Relaxed structures: R-3m PdCoO2(01-15) on Pnna GeAsSe(001)

5 cells of PdCoO2(01-15) on 2 of GeAsSe(001), with [5-501] along [100]; the film is strained by +2.3% and +0.4% in the plane and −1.1% along its normal. The learned potential PET-MAD placed the film on the substrate, for up to three pairs of terminations. DFT then relaxed up to 6 Å on each side of the interface, with the rest of the substrate held and the rest of the film rigid, and the same atoms of each slab alone.

The interface (32 As, 30 Co, 32 Ge, 60 O, 30 Pd and 32 Se atoms), relaxed in r2SCAN+rVV10:
216
Lattice="10.1823 0 0 0 10.1889 0 0 0 48" pbc="T T F"
Se 4.739 1.583 7.167
Se 9.83 1.583 7.167
Se 2.9 8.609 7.165
Se 7.992 8.609 7.165
As 2.148 4.232 7.443
As 7.239 4.232 7.443
As 0.402 5.965 7.442
As 5.493 5.965 7.442
Ge 3.823 0 8.65
Ge 8.914 0 8.65
Ge 1.03 2.556 8.841
Ge 6.122 2.556 8.841
Ge 1.521 7.64 8.843
Ge 6.612 7.64 8.843
Ge 3.821 5.096 9.046
Ge 8.912 5.096 9.046
As 2.145 0.879 10.242
As 7.237 0.879 10.242
As 0.406 9.315 10.247
As 5.497 9.315 10.247
Se 4.718 3.491 10.521
Se 9.809 3.491 10.521
Se 2.925 6.698 10.521
Se 8.016 6.698 10.521
Se 2.181 3.502 13.144
Se 7.272 3.502 13.144
Se 0.365 6.687 13.144
Se 5.456 6.687 13.144
As 4.691 0.873 13.379
As 9.783 0.873 13.379
As 2.945 9.316 13.379
As 8.037 9.316 13.379
Ge 1.273 5.094 14.63
Ge 6.364 5.094 14.63
Ge 3.595 2.547 14.806
Ge 8.687 2.547 14.806
Ge 4.041 7.642 14.806
Ge 9.133 7.642 14.806
Ge 1.273 0 14.981
Ge 6.364 0 14.981
As 4.691 4.222 16.232
As 9.783 4.222 16.232
As 2.945 5.967 16.232
As 8.037 5.967 16.232
Se 2.181 1.592 16.467
Se 7.272 1.592 16.467
Se 0.365 8.597 16.467
Se 5.456 8.597 16.467
Se 4.726 1.592 19.066
Se 9.818 1.592 19.066
Se 2.91 8.597 19.066
Se 8.002 8.597 19.066
As 2.146 4.222 19.301
As 7.237 4.222 19.301
As 0.4 5.967 19.301
As 5.491 5.967 19.301
Ge 3.818 0 20.552
Ge 8.909 0 20.552
Ge 1.05 2.547 20.727
Ge 6.141 2.547 20.727
Ge 1.496 7.642 20.727
Ge 6.587 7.642 20.727
Ge 3.818 5.094 20.903
Ge 8.909 5.094 20.903
As 2.146 0.873 22.154
As 7.237 0.873 22.154
As 0.4 9.316 22.154
As 5.491 9.316 22.154
Se 4.726 3.502 22.389
Se 9.818 3.502 22.389
Se 2.91 6.687 22.389
Se 8.002 6.687 22.389
As 9.861 0.93 24.943
Se 0.427 6.775 24.853
Se 7.111 3.569 25.036
As 8.047 9.407 24.979
Se 2.392 3.745 25.124
As 4.652 0.971 25.292
As 3.1 9.284 25.462
Se 5.077 6.647 25.625
Ge 8.902 2.719 26.349
Ge 9.076 7.681 26.403
Ge 1.721 5.603 26.535
Ge 1.211 0.058 26.677
Ge 6.54 0.169 26.66
Ge 3.592 2.569 26.787
Ge 6.308 5.006 26.764
Ge 3.951 7.949 27.409
As 10.027 4.38 27.797
As 8.144 6.039 28.017
Se 8.028 1.353 28.144
Se 1.768 1.792 28.219
Se 0.257 8.67 28.211
As 4.961 3.718 28.41
Se 5.929 8.911 28.439
As 2.984 5.944 29.015
Pd 2.85 8.332 29.643
Pd 6.745 2.546 29.713
Pd 4.775 0.299 29.806
Pd 8.916 4.478 29.874
Pd 0.851 6.442 29.91
O 10.004 1.278 30.62
O 1.906 3.351 30.673
O 5.926 7.379 30.742
O 7.973 9.428 30.68
Co 1.695 1.475 30.758
Co 3.744 3.503 30.838
O 3.879 5.417 30.754
Co 9.827 9.618 30.798
O 3.622 1.605 30.898
Co 5.77 5.579 30.922
Co 7.771 7.599 30.889
O 9.658 7.691 30.926
O 1.574 9.75 30.859
O 5.645 3.667 31
O 7.635 5.671 31
Pd 8.846 2.424 31.745
Pd 6.831 0.418 31.77
Pd 0.741 4.47 31.812
Pd 4.763 8.558 31.805
Pd 2.731 6.565 31.909
O 1.807 1.352 32.628
O 9.954 9.506 32.644
O 3.845 3.374 32.7
O 7.922 7.45 32.718
Co 1.667 9.654 32.75
Co 3.709 1.485 32.774
Co 5.751 3.513 32.83
O 5.889 5.408 32.756
Co 7.784 5.55 32.835
Co 9.809 7.6 32.791
O 5.614 1.619 32.887
O 7.652 3.643 32.895
O 9.688 5.69 32.897
O 1.516 7.765 32.908
O 3.562 9.779 32.878
Pd 8.782 0.488 33.757
Pd 0.637 2.515 33.758
Pd 2.67 4.546 33.803
Pd 4.709 6.609 33.814
Pd 6.743 8.639 33.794
O 3.816 1.377 34.662
O 5.863 3.4 34.697
O 7.904 5.436 34.701
O 9.927 7.489 34.675
O 1.774 9.541 34.653
Co 5.715 1.509 34.774
Co 7.761 3.541 34.78
Co 9.794 5.589 34.779
Co 1.634 7.644 34.778
Co 3.67 9.675 34.767
O 7.612 1.649 34.881
O 9.654 3.689 34.88
O 1.5 5.742 34.887
O 3.527 7.787 34.887
O 5.564 9.81 34.883
Pd 0.601 0.52 35.772
Pd 2.638 2.558 35.772
Pd 4.674 4.596 35.772
Pd 6.71 6.634 35.772
Pd 8.747 8.671 35.772
O 5.826 1.405 36.651
O 7.863 3.442 36.651
O 9.899 5.48 36.651
O 1.753 7.518 36.651
O 3.789 9.556 36.651
Co 7.722 1.545 36.769
Co 9.758 3.582 36.769
Co 1.612 5.62 36.769
Co 3.649 7.658 36.769
Co 5.685 9.696 36.769
O 9.606 1.698 36.873
O 1.46 3.736 36.873
O 3.497 5.774 36.873
O 5.533 7.811 36.873
O 7.57 9.849 36.873
Pd 2.609 0.552 37.737
Pd 4.646 2.589 37.737
Pd 6.682 4.627 37.737
Pd 8.719 6.665 37.737
Pd 0.573 8.703 37.737
O 7.829 1.44 38.66
O 9.865 3.478 38.66
O 1.72 5.516 38.66
O 3.756 7.553 38.66
O 5.793 9.591 38.66
Co 9.724 1.582 38.775
O 1.43 1.733 38.832
Co 1.578 3.62 38.775
O 3.467 3.77 38.832
Co 3.615 5.657 38.775
O 5.503 5.808 38.832
Co 5.651 7.695 38.775
O 7.54 7.846 38.832
Co 7.688 9.733 38.775
O 9.576 9.884 38.832
Pd 4.57 0.627 39.694
Pd 6.606 2.665 39.694
Pd 8.643 4.703 39.694
Pd 0.497 6.741 39.694
Pd 2.534 8.778 39.694
O 9.923 1.388 40.621
Co 1.625 1.541 40.637
O 1.777 3.425 40.621
Co 3.661 3.579 40.637
O 3.814 5.463 40.621
Co 5.697 5.617 40.637
O 5.85 7.501 40.621
Co 7.734 7.655 40.637
O 7.887 9.539 40.621
Co 9.77 9.692 40.637
O 3.459 1.744 40.837
O 5.495 3.782 40.837
O 7.532 5.819 40.837
O 9.568 7.857 40.837
O 1.422 9.895 40.837

The strained slab of R-3m PdCoO2(01-15) alone (30 Co, 60 O and 30 Pd atoms), relaxed in r2SCAN+rVV10:
120
Lattice="10.1823 0 0 0 10.1889 0 0 0 24" pbc="T T F"
Pd 4.865 0.344 6.574
Pd 6.902 2.382 6.574
Pd 8.938 4.42 6.574
Pd 0.793 6.458 6.574
Pd 2.829 8.495 6.574
O 9.997 1.32 7.273
O 1.851 3.358 7.273
O 3.887 5.396 7.273
O 5.924 7.433 7.273
O 7.96 9.471 7.273
Co 1.653 1.519 7.448
Co 3.689 3.557 7.448
Co 5.726 5.594 7.448
Co 7.762 7.632 7.448
Co 9.799 9.67 7.448
O 3.569 1.64 7.471
O 5.606 3.678 7.471
O 7.642 5.715 7.471
O 9.679 7.753 7.471
O 1.533 9.791 7.471
Pd 6.833 0.411 8.426
Pd 8.87 2.449 8.426
Pd 0.724 4.487 8.426
Pd 2.76 6.524 8.426
Pd 4.797 8.562 8.426
O 1.831 1.341 9.272
O 3.868 3.378 9.272
O 5.904 5.416 9.272
O 7.941 7.454 9.272
O 9.977 9.492 9.272
Co 3.722 1.486 9.365
Co 5.759 3.524 9.365
Co 7.795 5.562 9.365
Co 9.832 7.6 9.365
Co 1.686 9.637 9.365
O 5.621 1.625 9.479
O 7.657 3.663 9.479
O 9.694 5.701 9.479
O 1.548 7.739 9.479
O 3.585 9.776 9.479
Pd 8.802 0.479 10.375
Pd 0.656 2.517 10.375
Pd 2.693 4.555 10.375
Pd 4.729 6.592 10.375
Pd 6.766 8.63 10.375
O 3.835 1.373 11.248
O 5.872 3.411 11.248
O 7.908 5.449 11.248
O 9.945 7.487 11.248
O 1.799 9.524 11.248
Co 5.729 1.516 11.358
Co 7.766 3.554 11.358
Co 9.802 5.592 11.358
Co 1.656 7.63 11.358
Co 3.693 9.668 11.358
O 7.624 1.659 11.466
O 9.661 3.696 11.466
O 1.515 5.734 11.466
O 3.551 7.772 11.466
O 5.588 9.81 11.466
Pd 0.619 0.518 12.355
Pd 2.655 2.556 12.355
Pd 4.691 4.594 12.355
Pd 6.728 6.631 12.355
Pd 8.764 8.669 12.355
O 5.844 1.402 13.234
O 7.88 3.44 13.234
O 9.916 5.478 13.234
O 1.771 7.516 13.234
O 3.807 9.553 13.234
Co 7.739 1.542 13.352
Co 9.776 3.58 13.352
Co 1.63 5.618 13.352
Co 3.666 7.656 13.352
Co 5.703 9.693 13.352
O 9.624 1.696 13.457
O 1.478 3.734 13.457
O 3.514 5.771 13.457
O 5.551 7.809 13.457
O 7.587 9.847 13.457
Pd 2.627 0.549 14.32
Pd 4.663 2.587 14.32
Pd 6.7 4.625 14.32
Pd 8.736 6.663 14.32
Pd 0.59 8.7 14.32
O 7.847 1.438 15.243
O 9.883 3.475 15.243
O 1.737 5.513 15.243
O 3.774 7.551 15.243
O 5.81 9.589 15.243
Co 9.742 1.58 15.358
O 1.448 1.73 15.415
Co 1.596 3.617 15.358
O 3.484 3.768 15.415
Co 3.632 5.655 15.358
O 5.521 5.806 15.415
Co 5.669 7.693 15.358
O 7.557 7.844 15.415
Co 7.705 9.731 15.358
O 9.594 9.881 15.415
Pd 4.588 0.625 16.277
Pd 6.624 2.663 16.277
Pd 8.66 4.7 16.277
Pd 0.515 6.738 16.277
Pd 2.551 8.776 16.277
O 9.941 1.385 17.204
Co 1.642 1.539 17.22
O 1.795 3.423 17.204
Co 3.678 3.577 17.22
O 3.831 5.461 17.204
Co 5.715 5.615 17.22
O 5.868 7.499 17.204
Co 7.751 7.652 17.22
O 7.904 9.537 17.204
Co 9.788 9.69 17.22
O 3.476 1.742 17.42
O 5.513 3.779 17.42
O 7.549 5.817 17.42
O 9.585 7.855 17.42
O 1.44 9.893 17.42

The interface (32 As, 30 Co, 32 Ge, 60 O, 30 Pd and 32 Se atoms), relaxed in r2SCAN+rVV10:
216
Lattice="10.1823 0 0 0 10.1889 0 0 0 48" pbc="T T F"
Se 4.739 1.583 7.148
Se 9.83 1.583 7.148
Se 2.9 8.609 7.146
Se 7.992 8.609 7.146
As 2.148 4.232 7.423
As 7.239 4.232 7.423
As 0.402 5.965 7.422
As 5.493 5.965 7.422
Ge 3.823 0 8.63
Ge 8.914 0 8.63
Ge 1.03 2.556 8.822
Ge 6.122 2.556 8.822
Ge 1.521 7.64 8.824
Ge 6.612 7.64 8.824
Ge 3.821 5.096 9.026
Ge 8.912 5.096 9.026
As 2.145 0.879 10.222
As 7.237 0.879 10.222
As 0.406 9.315 10.228
As 5.497 9.315 10.228
Se 4.718 3.491 10.502
Se 9.809 3.491 10.502
Se 2.925 6.698 10.501
Se 8.016 6.698 10.501
Se 2.181 3.502 13.125
Se 7.272 3.502 13.125
Se 0.365 6.687 13.125
Se 5.456 6.687 13.125
As 4.691 0.873 13.36
As 9.783 0.873 13.36
As 2.945 9.316 13.36
As 8.037 9.316 13.36
Ge 1.273 5.094 14.61
Ge 6.364 5.094 14.61
Ge 3.595 2.547 14.786
Ge 8.687 2.547 14.786
Ge 4.041 7.642 14.786
Ge 9.133 7.642 14.786
Ge 1.273 0 14.962
Ge 6.364 0 14.962
As 4.691 4.222 16.212
As 9.783 4.222 16.212
As 2.945 5.967 16.212
As 8.037 5.967 16.212
Se 2.181 1.592 16.447
Se 7.272 1.592 16.447
Se 0.365 8.597 16.447
Se 5.456 8.597 16.447
Se 4.726 1.592 19.046
Se 9.818 1.592 19.046
Se 2.91 8.597 19.046
Se 8.002 8.597 19.046
As 2.146 4.222 19.281
As 7.237 4.222 19.281
As 0.4 5.967 19.281
As 5.491 5.967 19.281
Ge 3.818 0 20.532
Ge 8.909 0 20.532
Ge 1.05 2.547 20.708
Ge 6.141 2.547 20.708
Ge 1.496 7.642 20.708
Ge 6.587 7.642 20.708
Ge 3.818 5.094 20.883
Ge 8.909 5.094 20.883
As 2.146 0.873 22.134
As 7.237 0.873 22.134
As 0.4 9.316 22.134
As 5.491 9.316 22.134
Se 4.726 3.502 22.369
Se 9.818 3.502 22.369
Se 2.91 6.687 22.369
Se 8.002 6.687 22.369
Se 7.544 3.734 24.923
Se 0.079 6.454 24.983
Se 5.612 6.816 25.001
Se 2.008 3.364 25.099
As 2.956 9.37 25.122
As 4.699 0.894 25.184
As 9.752 0.871 25.319
As 8.046 9.298 25.364
Ge 1.109 5.018 26.545
Ge 6.513 5.184 26.468
Ge 4.089 7.754 26.581
Ge 3.523 2.432 26.703
Ge 8.79 2.676 26.683
Ge 1.354 0.057 26.793
Ge 9.037 7.523 26.755
Ge 6.279 10.149 26.843
As 4.681 4.258 27.791
As 2.982 5.979 27.789
Se 6.824 2.033 27.865
Se 0.865 8.2 27.864
As 9.782 4.223 28.384
As 7.97 5.948 28.377
Se 5.351 8.657 28.414
Se 2.254 1.442 28.483
O 5.019 2.212 30.029
O 2.968 4.255 30.019
O 0.925 6.317 29.998
O 9.064 8.389 30.029
O 7.099 0.162 30.078
Co 6.904 2.032 30.145
Co 4.856 4.09 30.109
Co 2.805 6.146 30.109
Co 0.763 8.206 30.137
Co 8.91 0.01 30.244
O 8.797 1.905 30.234
O 6.765 3.947 30.204
O 4.709 6 30.215
O 2.664 8.043 30.228
O 0.623 10.09 30.244
Pd 10.004 5.176 31.143
Pd 7.958 7.2 31.121
Pd 3.897 1.108 31.168
Pd 1.862 3.15 31.176
Pd 5.925 9.238 31.169
O 9.073 0.172 32.045
O 7.027 2.196 32.016
O 4.989 4.227 31.996
O 2.94 6.269 31.999
O 0.905 8.31 32.015
Co 0.778 0.019 32.094
Co 8.921 2.061 32.088
Co 6.879 4.086 32.065
Co 4.834 6.117 32.066
Co 2.796 8.158 32.074
O 0.64 1.921 32.207
O 8.781 3.953 32.193
O 6.738 5.983 32.183
O 4.694 8.016 32.194
O 2.67 10.063 32.199
Pd 5.855 1.026 33.109
Pd 3.825 3.065 33.103
Pd 1.78 5.107 33.104
Pd 9.921 7.137 33.101
Pd 7.888 9.166 33.107
O 0.889 0.131 33.986
O 9.032 2.17 33.983
O 6.99 4.201 33.968
O 4.954 6.236 33.97
O 2.919 8.277 33.977
Co 0.741 2.023 34.077
Co 8.882 4.059 34.071
Co 6.844 6.09 34.065
Co 4.806 8.126 34.069
Co 2.777 10.168 34.073
O 2.64 1.882 34.188
O 0.599 3.921 34.189
O 8.741 5.954 34.185
O 6.705 7.987 34.185
O 4.673 10.027 34.187
Pd 7.851 0.985 35.07
Pd 5.815 3.022 35.07
Pd 3.778 5.06 35.07
Pd 1.742 7.098 35.07
Pd 9.888 9.136 35.07
O 2.893 0.099 35.957
O 0.856 2.137 35.957
O 9.002 4.175 35.957
O 6.965 6.212 35.957
O 4.929 8.25 35.957
Co 2.75 1.995 36.064
Co 0.713 4.033 36.064
Co 8.859 6.071 36.064
Co 6.823 8.109 36.064
Co 4.786 10.146 36.064
O 4.641 1.849 36.181
O 2.605 3.887 36.181
O 0.568 5.925 36.181
O 8.714 7.962 36.181
O 6.678 10 36.181
Pd 9.862 0.955 37.049
Pd 7.826 2.993 37.049
Pd 5.789 5.03 37.049
Pd 3.752 7.068 37.049
Pd 1.716 9.106 37.049
O 4.895 0.063 37.944
O 2.859 2.101 37.944
O 0.822 4.139 37.944
O 8.968 6.177 37.944
O 6.932 8.214 37.944
Co 4.755 1.961 38.063
Co 2.718 3.998 38.063
Co 0.682 6.036 38.063
Co 8.828 8.074 38.063
Co 6.791 10.112 38.063
O 6.65 1.818 38.161
O 4.613 3.856 38.161
O 2.577 5.894 38.161
O 0.54 7.931 38.161
O 8.686 9.969 38.161
Pd 1.643 0.882 39.005
Pd 9.788 2.92 39.005
Pd 7.752 4.957 39.005
Pd 5.716 6.995 39.005
Pd 3.679 9.033 39.005
O 6.947 0.077 39.957
Co 6.826 1.994 39.992
O 4.91 2.115 39.957
Co 4.789 4.032 39.992
O 2.874 4.152 39.957
Co 2.753 6.07 39.992
O 0.837 6.19 39.957
Co 0.717 8.108 39.992
O 8.983 8.228 39.957
Co 8.862 10.145 39.992
O 8.662 1.794 40.18
O 6.625 3.832 40.18
O 4.589 5.87 40.18
O 2.552 7.908 40.18
O 0.516 9.945 40.18
Pd 3.619 0.82 40.845
Pd 1.583 2.857 40.845
Pd 9.728 4.895 40.845
Pd 7.692 6.933 40.845
Pd 5.655 8.971 40.845

The strained slab of R-3m PdCoO2(01-15) alone (30 Co, 60 O and 30 Pd atoms), relaxed in r2SCAN+rVV10:
120
Lattice="10.1823 0 0 0 10.1889 0 0 0 24" pbc="T T F"
O 7.047 0.189 6.603
O 5.01 2.227 6.603
O 2.974 4.265 6.603
O 0.938 6.303 6.603
O 9.083 8.34 6.603
O 8.742 1.883 6.799
Co 6.85 2.03 6.78
O 6.706 3.921 6.799
Co 4.814 4.067 6.78
O 4.669 5.959 6.799
Co 2.778 6.105 6.78
O 2.633 7.997 6.799
Co 0.741 8.143 6.781
O 0.596 10.034 6.799
Co 8.887 10.181 6.78
Pd 3.888 1.103 7.727
Pd 1.852 3.141 7.727
Pd 9.997 5.178 7.727
Pd 7.961 7.216 7.727
Pd 5.925 9.254 7.727
Co 0.766 0.016 8.649
O 9.056 0.16 8.591
Co 8.912 2.053 8.649
O 7.019 2.198 8.591
Co 6.875 4.091 8.649
O 4.983 4.236 8.591
Co 4.839 6.129 8.649
O 2.946 6.274 8.591
Co 2.803 8.167 8.649
O 0.91 8.312 8.591
O 0.628 1.914 8.766
O 8.774 3.952 8.766
O 6.737 5.99 8.766
O 4.701 8.028 8.766
O 2.664 10.065 8.766
Pd 5.847 1.024 9.68
Pd 3.811 3.062 9.68
Pd 1.774 5.099 9.68
Pd 9.92 7.137 9.68
Pd 7.883 9.175 9.68
O 0.882 0.131 10.549
O 9.028 2.169 10.549
O 6.992 4.207 10.549
O 4.955 6.245 10.549
O 2.919 8.283 10.549
Co 0.735 2.021 10.644
Co 8.881 4.059 10.644
Co 6.844 6.096 10.644
Co 4.808 8.134 10.644
Co 2.771 10.172 10.644
O 2.633 1.882 10.762
O 0.596 3.919 10.762
O 8.742 5.957 10.762
O 6.706 7.995 10.762
O 4.669 10.033 10.762
Pd 7.851 0.989 11.645
Pd 5.814 3.026 11.645
Pd 3.777 5.064 11.645
Pd 1.741 7.102 11.645
Pd 9.887 9.14 11.645
O 2.892 0.103 12.532
O 0.855 2.141 12.532
O 9.001 4.179 12.532
O 6.965 6.216 12.532
O 4.928 8.254 12.532
Co 2.749 1.999 12.639
Co 0.712 4.037 12.639
Co 8.858 6.075 12.639
Co 6.822 8.113 12.639
Co 4.785 10.15 12.639
O 4.64 1.853 12.757
O 2.604 3.891 12.757
O 0.567 5.928 12.757
O 8.713 7.966 12.757
O 6.677 10.004 12.757
Pd 9.861 0.959 13.624
Pd 7.825 2.997 13.624
Pd 5.788 5.034 13.624
Pd 3.752 7.072 13.624
Pd 1.715 9.11 13.624
O 4.894 0.067 14.519
O 2.858 2.105 14.519
O 0.821 4.143 14.519
O 8.967 6.181 14.519
O 6.931 8.218 14.519
Co 4.754 1.965 14.638
Co 2.717 4.002 14.638
Co 0.681 6.04 14.638
Co 8.827 8.078 14.638
Co 6.79 10.116 14.638
O 6.649 1.822 14.736
O 4.612 3.86 14.736
O 2.576 5.898 14.736
O 0.54 7.935 14.736
O 8.685 9.973 14.736
Pd 1.642 0.886 15.58
Pd 9.787 2.924 15.58
Pd 7.751 4.961 15.58
Pd 5.715 6.999 15.58
Pd 3.678 9.037 15.58
O 6.946 0.081 16.532
O 4.909 2.119 16.532
O 2.873 4.157 16.532
O 0.836 6.194 16.532
O 8.982 8.232 16.532
Co 6.825 1.998 16.568
Co 4.788 4.036 16.568
Co 2.752 6.074 16.568
Co 0.716 8.112 16.568
Co 8.861 10.149 16.568
O 8.661 1.798 16.756
O 6.624 3.836 16.756
O 4.588 5.874 16.756
O 2.551 7.912 16.756
O 0.515 9.949 16.756
Pd 3.618 0.824 17.42
Pd 1.582 2.861 17.42
Pd 9.727 4.899 17.42
Pd 7.691 6.937 17.42
Pd 5.655 8.975 17.42
